Relaxed structures from a DFT study of Ru substituting for Ni at the Σ9 (221)[1-10] symmetric tilt grain boundary in CsCl-type NiAl

They can include metastable forms and reference structures, such as a clean host or a free molecule. Learned potentials proposed many of the starting structures, and made any amorphous part.

A periodic cell (Al84Ni83Ru), relaxed in r2SCAN with the first 21 atoms held:
168
Lattice="6.075 6.075 0 -6.075 6.075 0 0 0 27.7289" pbc="T T T"
Al -4.05 4.291 0.31
Al 0 4.291 0.31
Al 4.05 4.291 0.31
Ni 0 2.107 1.282
Ni -4.05 6.519 1.345
Ni 0 6.519 1.345
Ni 4.05 6.519 1.345
Ni -2.025 8.182 1.282
Ni 2.025 8.182 1.282
Ni -2.025 4.365 26.165
Ni 2.025 4.366 26.165
Ni 0 10.44 26.165
Ni -4.05 5.968 26.339
Ni 0 5.968 26.339
Ni 4.05 5.968 26.339
Al -2.025 2.268 27.45
Al 2.025 2.268 27.45
Al 0 8.343 27.45
Al 0 0.327 27.491
Al -2.025 6.402 27.491
Al 2.025 6.402 27.491
Al -2.027 5.569 2.272
Al 2.026 5.569 2.272
Al -0.001 11.638 2.275
Al -2.024 2.725 2.741
Al 2.022 2.725 2.741
Ni -4.051 4.192 2.732
Ni -0.002 4.195 2.73
Ni 4.046 4.192 2.732
Al -0.001 8.801 2.742
Ni -0.002 1.56 3.646
Ni -2.031 7.647 3.649
Ni 2.028 7.647 3.649
Al -4.051 6.239 4
Al -0.001 6.249 3.988
Al 4.049 6.239 4
Ni -2.024 4.787 4.517
Ni 2.02 4.787 4.516
Ni -0.002 10.862 4.528
Al -0.001 3.494 5.018
Al -2.028 9.576 5.03
Al 2.026 9.576 5.029
Ni -2.023 2.143 5.423
Ni 2.02 2.143 5.422
Ni -0.002 8.223 5.42
Al -0.001 0.771 5.94
Al -2.029 6.856 5.935
Al 2.027 6.856 5.935
Ni -4.047 5.517 6.409
Ni 0 5.518 6.37
Ni 4.046 5.518 6.409
Al -2.027 4.158 6.891
Al 2.025 4.158 6.89
Al -0.001 10.235 6.906
Ni -0.002 2.79 7.365
Ni -2.03 8.88 7.39
Ni 2.027 8.88 7.391
Al -4.053 7.543 7.823
Al 4.05 7.544 7.824
Al -0.001 7.552 7.794
Ni -2.032 6.185 8.334
Ni 2.03 6.184 8.333
Ni -0.001 0.106 8.355
Al -0.001 4.806 8.726
Al -4.052 4.828 8.779
Al 4.049 4.827 8.779
Ni -2.032 3.514 9.277
Ni 2.032 3.513 9.276
Ni 0 9.591 9.303
Al -0.001 2.096 9.759
Al -2.022 8.171 9.781
Al 2.02 8.172 9.781
Ni 0 6.768 10.035
Ni -4.056 6.811 10.131
Ni 4.053 6.811 10.131
Al -2.044 5.576 10.879
Al 2.044 5.575 10.879
Al -0.001 11.641 10.89
Ni 0.001 4.102 11.036
Ni -4.064 4.109 11.091
Ni 4.065 4.109 11.091
Al -2.014 2.793 11.602
Al 2.014 2.793 11.602
Al -0.001 8.785 11.623
Ni 0 1.745 12.327
Ni -2.091 7.86 12.383
Ni 2.09 7.86 12.381
Ni -4.064 6.211 12.462
Ru 0.001 6.21 12.479
Ni 4.065 6.211 12.461
Al 0 3.86 13.588
Al -2.015 9.938 13.598
Al 2.014 9.938 13.598
Al 0 11.866 13.646
Al -2.069 5.787 13.666
Al 2.069 5.788 13.665
Al -4.07 7.916 14.169
Al -0.002 7.929 14.236
Al 4.068 7.915 14.169
Ni -2.034 4.008 15.179
Ni 2.034 4.008 15.179
Ni -4.043 5.686 15.223
Ni 4.043 5.686 15.223
Ni 0 10.105 15.18
Ni -0.001 5.654 15.281
Al 0 0.529 16.163
Al -2.026 6.62 16.177
Al 2.026 6.62 16.177
Al 0 3.375 16.632
Ni -4.053 7.989 16.616
Ni 0.001 8 16.642
Ni 4.055 7.989 16.615
Al -2.021 9.46 16.633
Al 2.021 9.46 16.633
Ni -2.021 4.529 17.542
Ni 2.02 4.529 17.542
Ni -0.001 10.606 17.558
Al -4.05 5.93 17.888
Al -0.001 5.932 17.897
Al 4.049 5.93 17.887
Ni -0.001 1.293 18.416
Ni -2.026 7.383 18.423
Ni 2.025 7.383 18.422
Al -2.023 2.59 18.915
Al 2.022 2.59 18.915
Al -0.001 8.671 18.935
Ni 0 3.942 19.319
Ni -2.03 10.022 19.32
Ni 2.031 10.022 19.32
Al -2.024 5.306 19.835
Al 2.022 5.306 19.835
Al -0.001 11.378 19.842
Ni -4.049 6.641 20.289
Ni 0 6.642 20.295
Ni 4.049 6.641 20.288
Al -0.001 1.918 20.791
Al -2.027 7.996 20.795
Al 2.025 7.996 20.795
Ni -2.026 3.272 21.274
Ni 2.024 3.272 21.274
Ni -0.001 9.347 21.29
Al -4.05 4.607 21.717
Al -0.001 4.605 21.717
Al 4.048 4.607 21.717
Ni -2.028 5.962 22.239
Ni 2.022 5.962 22.239
Ni -0.002 12.036 22.24
Al -4.051 7.311 22.664
Al -0.002 7.309 22.668
Al 4.048 7.311 22.664
Ni -0.002 2.549 23.177
Ni -2.026 8.625 23.179
Ni 2.023 8.625 23.179
Al -2.026 3.963 23.651
Al 2.023 3.964 23.651
Al -0.001 10.041 23.656
Ni -4.05 5.32 24.029
Ni -0.002 5.317 24.031
Ni 4.047 5.321 24.029
Al -0.001 0.505 24.752
Al -2.026 6.579 24.752
Al 2.023 6.579 24.752
Ni -4.051 8.045 24.967
Ni -0.002 8.045 24.968
Ni 4.047 8.044 24.966
Al 0 3.277 25.514
Al -2.026 9.354 25.515
Al 2.025 9.354 25.515

A slab (Al84Ni83Ru), relaxed in r2SCAN with the first 21 atoms held:
168
Lattice="6.075 6.075 0 -6.075 6.075 0 0 0 39.63" pbc="T T F"
Ni -2.024 4.349 16.581
Ni 2.026 4.349 16.581
Ni 0.001 10.424 16.581
Ni -4.049 5.957 16.733
Ni 0.001 5.957 16.733
Ni 4.051 5.957 16.733
Al -2.024 2.251 17.849
Al 2.026 2.251 17.849
Al 0.001 8.326 17.849
Al 0.001 0.313 17.891
Al -2.024 6.388 17.891
Al 2.026 6.388 17.891
Al -4.049 4.27 18.435
Al 0.001 4.27 18.435
Al 4.051 4.27 18.435
Ni 0.001 2.087 19.417
Ni -2.024 8.162 19.417
Ni 2.026 8.162 19.417
Ni -4.049 6.499 19.472
Ni 0.001 6.499 19.472
Ni 4.051 6.499 19.472
Al 2.03 6.659 6.426
Al 0.015 0.626 6.479
Al -2.031 6.701 6.479
Ni -4.045 8.048 7.015
Ni -0.008 8.024 6.985
Ni 4.066 8.024 6.987
Al 0 3.307 7.208
Al -2.017 9.382 7.209
Al 2.029 9.402 7.221
Ni -2.017 4.586 7.836
Ni 2.029 4.566 7.844
Ni 0.002 10.661 7.836
Al -4.046 5.942 8.185
Al -0.014 5.926 8.195
Al 4.071 5.926 8.195
Ni 0.007 1.22 8.832
Ni -2.024 7.295 8.832
Ru 2.029 7.307 8.808
Al -1.994 2.589 9.276
Al 2.028 2.567 9.286
Al -0.025 8.664 9.275
Ni 0.003 3.929 9.685
Ni -2.022 10.004 9.685
Ni 2.028 10.013 9.695
Al -2.02 5.269 10.203
Al 2.027 5.255 10.22
Al 0 11.344 10.203
Ni -4.047 6.585 10.656
Ni -0.008 6.62 10.672
Ni 4.064 6.619 10.672
Al 0.012 1.902 11.175
Al -2.033 7.977 11.175
Al 2.027 7.988 11.202
Ni 2.027 3.257 11.649
Ni -2.012 3.258 11.654
Ni -0.009 9.332 11.654
Al -4.048 4.589 12.107
Al 0.008 4.589 12.101
Al 4.046 4.589 12.102
Ni -2.007 5.952 12.608
Ni 2.025 5.954 12.637
Ni -0.015 12.027 12.609
Al -4.048 7.297 13.041
Al 0.001 7.305 13.055
Al 4.052 7.304 13.054
Ni 0.001 2.541 13.565
Ni -2.024 8.617 13.565
Ni 2.026 8.614 13.574
Al 2.026 3.948 14.041
Al -2.025 3.955 14.039
Al 0.002 10.029 14.039
Ni -4.051 5.314 14.409
Ni -0.002 5.309 14.414
Ni 4.051 5.309 14.413
Al 0.001 0.49 15.144
Al -2.025 6.565 15.143
Al 2.026 6.566 15.149
Ni -4.05 8.029 15.356
Ni -0.001 8.033 15.361
Ni 4.051 8.033 15.36
Al 0.001 3.274 15.9
Al -2.024 9.349 15.901
Al 2.026 9.354 15.901
Al -2.024 5.568 20.411
Al 2.026 5.569 20.411
Al 0.001 11.643 20.411
Al -2.025 2.719 20.874
Al 2.025 2.719 20.874
Ni -4.05 4.188 20.867
Ni 0 4.188 20.867
Ni 4.05 4.188 20.867
Al 0.001 8.793 20.874
Ni 0 1.574 21.795
Ni -2.025 7.649 21.795
Ni 2.025 7.648 21.796
Al -4.049 6.246 22.135
Al 0.001 6.246 22.135
Al 4.051 6.246 22.135
Ni -2.025 4.795 22.661
Ni 2.025 4.796 22.661
Ni 0.001 10.87 22.661
Al 0.001 3.508 23.167
Al -2.024 9.583 23.167
Al 2.026 9.582 23.167
Ni -2.025 2.149 23.573
Ni 2.025 2.149 23.572
Ni 0 8.224 23.573
Al 0 0.787 24.09
Al -2.025 6.862 24.089
Al 2.025 6.862 24.09
Ni -4.05 5.528 24.537
Ni 0 5.528 24.538
Ni 4.05 5.528 24.538
Al -2.025 4.174 25.044
Al 2.025 4.174 25.044
Al 0 10.249 25.044
Ni 0 2.82 25.521
Ni -2.025 8.895 25.522
Ni 2.025 8.895 25.522
Al -4.05 7.556 25.976
Al 0 7.556 25.976
Al 4.05 7.556 25.976
Ni 0 0.123 26.499
Ni -2.025 6.198 26.498
Ni 2.025 6.198 26.499
Al -4.051 4.853 26.918
Al -0.001 4.853 26.918
Al 4.049 4.852 26.918
Ni -2.025 3.545 27.431
Ni 2.024 3.545 27.431
Ni 0 9.62 27.431
Al -0.001 2.119 27.889
Al -2.026 8.194 27.889
Al 2.024 8.194 27.889
Ni -4.05 6.824 28.303
Ni -0.001 6.825 28.304
Ni 4.049 6.824 28.303
Al -2.025 5.574 29.067
Al 2.025 5.574 29.068
Al 0 11.649 29.068
Ni -4.049 4.113 29.227
Ni 0.001 4.113 29.227
Ni 4.051 4.114 29.227
Al -2.025 2.793 29.746
Al 2.025 2.793 29.746
Al 0 8.869 29.746
Ni 0 1.706 30.373
Ni -2.025 7.781 30.372
Ni 2.025 7.781 30.373
Ni -4.049 6.182 30.622
Ni 0.001 6.182 30.622
Ni 4.051 6.183 30.623
Al 0.001 3.769 31.684
Al -2.024 9.843 31.683
Al 2.025 9.844 31.684
Al -2.024 5.973 31.944
Al 2.026 5.973 31.944
Al 0.001 12.048 31.944
Al -4.051 7.878 32.301
Al 0 7.878 32.301
Al 4.051 7.878 32.301
Ni -2.025 3.997 33.119
Ni 2.025 3.997 33.12
Ni -4.048 5.571 33.133
Ni 0.001 5.571 33.133
Ni 4.051 5.571 33.133
Ni 0 10.071 33.119

A slab (Al84Ni83Ru), relaxed in r2SCAN with the first 21 atoms held:
168
Lattice="6.075 6.075 0 -6.075 6.075 0 0 0 39.63" pbc="T T F"
Ni -2.024 4.349 16.581
Ni 2.026 4.349 16.581
Ni 0.001 10.424 16.581
Ni -4.049 5.957 16.733
Ni 0.001 5.957 16.733
Ni 4.051 5.957 16.733
Al -2.024 2.251 17.849
Al 2.026 2.251 17.849
Al 0.001 8.326 17.849
Al 0.001 0.313 17.891
Al -2.024 6.388 17.891
Al 2.026 6.388 17.891
Al -4.049 4.27 18.435
Al 0.001 4.27 18.435
Al 4.051 4.27 18.435
Ni 0.001 2.087 19.417
Ni -2.024 8.162 19.417
Ni 2.026 8.162 19.417
Ni -4.049 6.499 19.472
Ni 0.001 6.499 19.472
Ni 4.051 6.499 19.472
Al 0.003 0.618 6.457
Al -1.998 6.688 6.486
Al 2.005 6.688 6.486
Ni 0.004 8.017 7.003
Ni -4.038 8.051 7.011
Ni 4.045 8.05 7.009
Al 0.003 3.316 7.212
Al -2.045 9.394 7.171
Al 2.051 9.393 7.171
Ru 0.003 10.667 7.811
Ni -2.004 4.583 7.861
Ni 2.01 4.583 7.861
Al 0.003 5.946 8.217
Al -4.024 5.954 8.189
Al 4.03 5.954 8.189
Ni 0.004 1.253 8.815
Ni -2.034 7.303 8.833
Ni 2.039 7.303 8.833
Al -2.023 2.578 9.282
Al 2.027 2.579 9.283
Al 0.002 8.636 9.294
Ni 0.002 3.921 9.677
Ni -2.042 10.009 9.702
Ni 2.046 10.008 9.701
Al -2.017 5.281 10.213
Al 2.019 5.281 10.213
Al 0.001 11.356 10.209
Ni -4.045 6.62 10.667
Ni 0.002 6.618 10.679
Ni 4.048 6.62 10.666
Al 0.001 1.908 11.173
Al -2.02 7.979 11.18
Al 2.022 7.979 11.18
Ni -2.036 3.26 11.635
Ni 2.039 3.259 11.636
Ni 0.001 9.334 11.663
Al -4.048 4.595 12.102
Al 0.001 4.584 12.099
Al 4.05 4.595 12.102
Ni -2.022 5.955 12.63
Ni 2.022 5.956 12.63
Ni 0 12.027 12.612
Al -4.049 7.306 13.046
Al 4.05 7.307 13.046
Al 0 7.302 13.054
Ni 0.001 2.536 13.565
Ni -2.022 8.616 13.569
Ni 2.022 8.616 13.57
Al -2.023 3.949 14.035
Al 2.025 3.95 14.035
Al 0 10.032 14.044
Ni -4.048 5.314 14.409
Ni -0.001 5.308 14.412
Ni 4.048 5.315 14.409
Al 0 0.492 15.143
Al -2.023 6.565 15.148
Al 2.023 6.565 15.148
Ni -4.048 8.031 15.359
Ni 0 8.034 15.361
Ni 4.047 8.031 15.359
Al 0.001 3.274 15.897
Al -2.025 9.353 15.899
Al 2.026 9.353 15.9
Al -2.024 5.573 20.413
Al 2.026 5.573 20.413
Al 0.001 11.648 20.413
Al -2.024 2.721 20.873
Al 2.026 2.721 20.874
Ni -4.05 4.19 20.868
Ni 0 4.19 20.868
Ni 4.05 4.19 20.868
Al 0.001 8.797 20.874
Ni 0 1.579 21.798
Ni -2.025 7.654 21.798
Ni 2.025 7.654 21.798
Al -4.049 6.25 22.137
Al 0.001 6.25 22.137
Al 4.051 6.25 22.137
Ni -2.024 4.801 22.664
Ni 2.026 4.801 22.664
Ni 0.001 10.876 22.664
Al 0.001 3.513 23.17
Al -2.024 9.588 23.17
Al 2.026 9.588 23.17
Ni -2.025 2.155 23.575
Ni 2.026 2.155 23.575
Ni 0 8.229 23.575
Al 0.001 0.793 24.092
Al -2.024 6.868 24.092
Al 2.026 6.868 24.092
Ni -4.05 5.534 24.541
Ni 0 5.534 24.54
Ni 4.05 5.534 24.541
Al -2.025 4.18 25.047
Al 2.025 4.181 25.047
Al 0 10.255 25.047
Ni 0 2.826 25.525
Ni -2.024 8.901 25.525
Ni 2.025 8.901 25.525
Al -4.05 7.562 25.979
Al 0 7.562 25.979
Al 4.05 7.562 25.979
Ni 0.001 0.13 26.502
Ni -2.024 6.205 26.502
Ni 2.026 6.205 26.502
Al -4.05 4.86 26.922
Al 0 4.86 26.921
Al 4.05 4.86 26.922
Ni -2.025 3.552 27.435
Ni 2.025 3.552 27.435
Ni 0 9.627 27.435
Al 0 2.126 27.892
Al -2.025 8.201 27.892
Al 2.025 8.201 27.892
Ni -4.05 6.832 28.307
Ni 0 6.832 28.307
Ni 4.05 6.832 28.307
Al -2.025 5.582 29.072
Al 2.026 5.582 29.072
Al 0 11.657 29.072
Ni -4.048 4.121 29.23
Ni 0.002 4.121 29.23
Ni 4.052 4.121 29.23
Al -2.024 2.802 29.75
Al 2.026 2.801 29.75
Al 0.001 8.876 29.75
Ni 0.001 1.714 30.376
Ni -2.024 7.789 30.376
Ni 2.026 7.789 30.376
Ni -4.048 6.191 30.627
Ni 0.002 6.191 30.626
Ni 4.052 6.191 30.627
Al 0.001 3.778 31.687
Al -2.024 9.853 31.687
Al 2.026 9.853 31.687
Al -2.023 5.982 31.948
Al 2.027 5.982 31.948
Al 0.002 12.057 31.948
Al -4.049 7.887 32.305
Al 0.001 7.887 32.305
Al 4.051 7.887 32.305
Ni -2.024 4.006 33.124
Ni 2.026 4.006 33.124
Ni -4.048 5.58 33.138
Ni 0.002 5.579 33.137
Ni 4.052 5.58 33.138
Ni 0.001 10.081 33.124

A slab (Al84Ni83Ru), relaxed in r2SCAN with the first 21 atoms held:
168
Lattice="6.075 6.075 0 -6.075 6.075 0 0 0 39.63" pbc="T T F"
Ni -2.024 4.349 16.581
Ni 2.026 4.349 16.581
Ni 0.001 10.424 16.581
Ni -4.049 5.957 16.733
Ni 0.001 5.957 16.733
Ni 4.051 5.957 16.733
Al -2.024 2.251 17.849
Al 2.026 2.251 17.849
Al 0.001 8.326 17.849
Al 0.001 0.313 17.891
Al -2.024 6.388 17.891
Al 2.026 6.388 17.891
Al -4.049 4.27 18.435
Al 0.001 4.27 18.435
Al 4.051 4.27 18.435
Ni 0.001 2.087 19.417
Ni -2.024 8.162 19.417
Ni 2.026 8.162 19.417
Ni -4.049 6.499 19.472
Ni 0.001 6.499 19.472
Ni 4.051 6.499 19.472
Al 0.004 0.61 6.496
Al -2.021 6.685 6.496
Al 2.029 6.685 6.496
Ni -4.046 8.02 7.014
Ni 0.004 8.02 7.014
Ni 4.054 8.02 7.014
Al 0.003 3.304 7.236
Al -2.022 9.379 7.236
Al 2.028 9.379 7.236
Ni -2.022 4.577 7.86
Ni 2.028 4.577 7.86
Ni 0.003 10.652 7.86
Al -4.047 5.936 8.208
Al 0.003 5.936 8.208
Al 4.053 5.936 8.208
Ni 0.003 1.225 8.837
Ni -2.022 7.3 8.837
Ni 2.028 7.3 8.837
Al -2.023 2.574 9.283
Al 2.027 2.574 9.284
Al 0.002 8.649 9.283
Ni 0.002 3.94 9.694
Ni -2.023 10.015 9.694
Ni 2.027 10.015 9.694
Al -2.023 5.277 10.21
Al 2.026 5.277 10.21
Al 0.001 11.352 10.21
Ni -4.048 6.618 10.672
Ni 0.002 6.618 10.672
Ni 4.052 6.618 10.672
Al 0.001 1.907 11.177
Al -2.024 7.982 11.177
Al 2.026 7.982 11.177
Ni -2.024 3.257 11.645
Ni 2.026 3.257 11.645
Ni 0.001 9.332 11.645
Al -4.049 4.591 12.102
Al 0.001 4.591 12.102
Al 4.051 4.591 12.102
Ni -2.025 5.954 12.623
Ni 2.025 5.954 12.623
Ni 0 12.028 12.623
Al -4.049 7.306 13.047
Al 0.001 7.306 13.047
Al 4.051 7.306 13.047
Ni 0 2.54 13.568
Ni -2.025 8.615 13.568
Ni 2.025 8.614 13.568
Al -2.024 3.953 14.038
Al 2.026 3.953 14.038
Al 0.001 10.027 14.038
Ni -4.051 5.316 14.409
Ni -0.001 5.316 14.409
Ni 4.049 5.316 14.409
Al 0 0.491 15.147
Al -2.025 6.566 15.147
Al 2.025 6.566 15.147
Ni -4.05 8.033 15.359
Ni -0.001 8.033 15.359
Ni 4.05 8.033 15.359
Al 0.001 3.279 15.898
Al -2.024 9.354 15.898
Al 2.026 9.354 15.898
Al -2.023 5.573 20.411
Al 2.026 5.567 20.414
Al 0 11.648 20.411
Al -2.026 2.72 20.873
Al 2.025 2.721 20.876
Ni -4.05 4.191 20.863
Ni -0.002 4.188 20.87
Ni 4.051 4.188 20.87
Al 0.002 8.795 20.873
Ni -0.004 1.579 21.798
Ni 2.025 7.645 21.794
Ni -2.021 7.654 21.798
Al 0.001 6.246 22.14
Al 4.051 6.246 22.141
Al -4.049 6.253 22.128
Ni -2.024 4.798 22.657
Ni 2.025 4.798 22.671
Ni 0 10.873 22.657
Al 0.001 3.511 23.173
Al -2.025 9.586 23.173
Al 2.026 9.582 23.157
Ni 2.025 2.15 23.579
Ni -2.027 2.151 23.577
Ni 0.002 8.226 23.576
Al -0.002 0.79 24.092
Al -2.022 6.866 24.092
Al 2.025 6.862 24.09
Ni -4.05 5.528 24.51
Ni 0.001 5.531 24.55
Ni 4.048 5.531 24.55
Al -2.022 4.181 25.035
Al -0.003 10.256 25.036
Al 2.025 4.173 25.058
Ni -0.002 2.823 25.532
Ni -2.024 8.899 25.532
Ni 2.025 8.897 25.505
Al -4.051 7.547 25.975
Al 0.002 7.56 25.987
Al 4.046 7.559 25.988
Ni -0.024 0.125 26.504
Ni -2.002 6.2 26.502
Ni 2.024 6.208 26.5
Al -4.051 4.86 26.882
Al 0.014 4.862 26.938
Al 4.034 4.863 26.939
Ni -2.012 3.561 27.412
Ni -0.014 9.636 27.412
Ni 2.024 3.521 27.454
Al -0.001 2.109 27.89
Al -2.026 8.184 27.89
Al 2.023 8.23 27.866
Ni -4.051 6.797 28.297
Ni 0.017 6.848 28.355
Ni 4.031 6.849 28.357
Al 2.024 5.524 29.063
Al -2.008 5.582 29.059
Al -0.018 11.656 29.059
Ni 0.017 4.081 29.234
Ni 4.034 4.081 29.234
Ni -4.049 4.193 29.186
Al -2.008 2.865 29.734
Al -0.017 8.938 29.734
Al 2.024 2.735 29.777
Ni -0.044 1.676 30.375
Ru 2.025 7.741 30.352
Ni -1.983 7.751 30.374
Ni -4.05 6.207 30.632
Ni -0.049 6.059 30.666
Ni 4.1 6.059 30.668
Al 0.003 3.711 31.725
Al -2.028 9.786 31.725
Al 2.025 9.845 31.689
Al 2.025 5.916 32.005
Al -2.044 5.952 31.973
Al 0.02 12.028 31.975
Al 0.031 7.866 32.254
Al 4.016 7.866 32.254
Al -4.051 7.841 32.365
Ni -2.02 3.975 33.167
Ni 2.024 3.952 33.154
Ni -4.049 5.532 33.159
Ni -0.016 5.54 33.16
Ni 4.066 5.54 33.16
Ni -0.006 10.049 33.166

A slab (Al84Ni83Ru), relaxed in r2SCAN with the first 21 atoms held:
168
Lattice="6.075 6.075 0 -6.075 6.075 0 0 0 39.63" pbc="T T F"
Ni -2.024 4.349 16.581
Ni 2.026 4.349 16.581
Ni 0.001 10.424 16.581
Ni -4.049 5.957 16.733
Ni 0.001 5.957 16.733
Ni 4.051 5.957 16.733
Al -2.024 2.251 17.849
Al 2.026 2.251 17.849
Al 0.001 8.326 17.849
Al 0.001 0.313 17.891
Al -2.024 6.388 17.891
Al 2.026 6.388 17.891
Al -4.049 4.27 18.435
Al 0.001 4.27 18.435
Al 4.051 4.27 18.435
Ni 0.001 2.087 19.417
Ni -2.024 8.162 19.417
Ni 2.026 8.162 19.417
Ni -4.049 6.499 19.472
Ni 0.001 6.499 19.472
Ni 4.051 6.499 19.472
Al 0.003 0.61 6.496
Al -2.021 6.685 6.496
Al 2.028 6.685 6.496
Ni -4.046 8.02 7.013
Ni 0.004 8.02 7.013
Ni 4.054 8.02 7.013
Al 0.003 3.304 7.236
Al -2.022 9.379 7.236
Al 2.028 9.379 7.236
Ni -2.022 4.577 7.86
Ni 2.028 4.577 7.86
Ni 0.003 10.652 7.859
Al -4.047 5.936 8.208
Al 0.003 5.936 8.208
Al 4.053 5.936 8.208
Ni 0.003 1.225 8.837
Ni -2.022 7.3 8.837
Ni 2.028 7.3 8.837
Al -2.023 2.574 9.283
Al 2.027 2.574 9.283
Al 0.002 8.649 9.283
Ni 0.002 3.94 9.694
Ni -2.023 10.015 9.694
Ni 2.027 10.015 9.694
Al -2.024 5.277 10.21
Al 2.026 5.277 10.21
Al 0.001 11.352 10.21
Ni -4.048 6.618 10.672
Ni 0.002 6.618 10.672
Ni 4.052 6.618 10.672
Al 0.001 1.907 11.177
Al -2.024 7.982 11.177
Al 2.026 7.982 11.177
Ni -2.024 3.257 11.645
Ni 2.026 3.257 11.645
Ni 0.001 9.332 11.644
Al -4.049 4.591 12.102
Al 0.001 4.591 12.102
Al 4.051 4.59 12.102
Ni -2.025 5.953 12.623
Ni 2.025 5.953 12.623
Ni 0 12.028 12.623
Al -4.049 7.306 13.047
Al 0.001 7.306 13.047
Al 4.051 7.306 13.047
Ni 0 2.539 13.568
Ni -2.025 8.614 13.568
Ni 2.025 8.614 13.568
Al -2.025 3.953 14.038
Al 2.025 3.953 14.038
Al 0 10.027 14.038
Ni -4.051 5.316 14.409
Ni -0.001 5.316 14.409
Ni 4.049 5.316 14.409
Al 0 0.491 15.147
Al -2.025 6.566 15.147
Al 2.025 6.566 15.147
Ni -4.051 8.033 15.359
Ni -0.001 8.033 15.359
Ni 4.049 8.033 15.359
Al 0.001 3.279 15.898
Al -2.024 9.354 15.898
Al 2.026 9.354 15.898
Al -2.024 5.571 20.412
Al 2.026 5.57 20.412
Al 0.001 11.646 20.412
Al -2.025 2.721 20.873
Al 2.025 2.721 20.873
Ni -4.05 4.189 20.867
Ni -0.001 4.189 20.867
Ni 4.05 4.189 20.867
Al 0.001 8.796 20.874
Ni -0.001 1.577 21.797
Ni -2.024 7.652 21.797
Ni 2.025 7.65 21.797
Al -4.049 6.25 22.134
Al 0.001 6.248 22.137
Al 4.05 6.248 22.136
Ni -2.025 4.799 22.662
Ni 2.025 4.797 22.663
Ni 0.001 10.874 22.661
Al 0 3.512 23.168
Al -2.024 9.587 23.168
Al 2.025 9.586 23.167
Ni -2.026 2.153 23.573
Ni 2.025 2.154 23.573
Ni 0.001 8.227 23.574
Al -0.001 0.792 24.09
Al -2.024 6.867 24.09
Al 2.025 6.864 24.092
Ni -4.05 5.536 24.534
Ni -0.001 5.532 24.542
Ni 4.051 5.532 24.541
Al -2.026 4.179 25.043
Al 2.025 4.178 25.049
Al 0.001 10.254 25.042
Ni -0.004 2.826 25.523
Ni -2.022 8.901 25.523
Ni 2.025 8.897 25.521
Al -4.051 7.564 25.976
Al 0 7.559 25.979
Al 4.048 7.559 25.979
Ni 0.001 0.129 26.498
Ni -2.025 6.204 26.498
Ni 2.025 6.2 26.505
Al -4.051 4.858 26.909
Al -0.001 4.858 26.923
Al 4.049 4.858 26.923
Ni -2.027 3.548 27.428
Ni 2.024 3.551 27.443
Ni 0.001 9.623 27.428
Al 0 2.127 27.891
Al -2.028 8.202 27.891
Al 2.024 8.194 27.892
Ni -4.051 6.827 28.3
Ni -0.003 6.831 28.31
Ni 4.051 6.83 28.31
Al -2.028 5.582 29.068
Al 2.024 5.582 29.084
Al 0.001 11.657 29.068
Ni -4.049 4.12 29.208
Ni 0.004 4.123 29.232
Ni 4.047 4.124 29.232
Al -2.03 2.808 29.743
Al 0.004 8.884 29.743
Al 2.024 2.776 29.768
Ni -0.023 1.714 30.371
Ni -2.004 7.789 30.371
Ni 2.023 7.802 30.39
Ni -4.051 6.209 30.607
Ni 0.001 6.19 30.635
Ni 4.048 6.191 30.635
Al 0.02 3.773 31.684
Al -2.046 9.848 31.684
Al 2.024 9.893 31.654
Al -2.05 5.983 31.937
Al 0.022 12.058 31.938
Al 2.024 5.996 31.968
Al -0.017 7.895 32.309
Al 4.063 7.895 32.31
Al -4.053 7.848 32.367
Ni -1.985 4.008 33.121
Ni 2.024 4.002 33.117
Ni -0.014 5.583 33.129
Ni 4.061 5.582 33.129
Ni -0.042 10.082 33.121
Ru -4.052 5.532 33.318
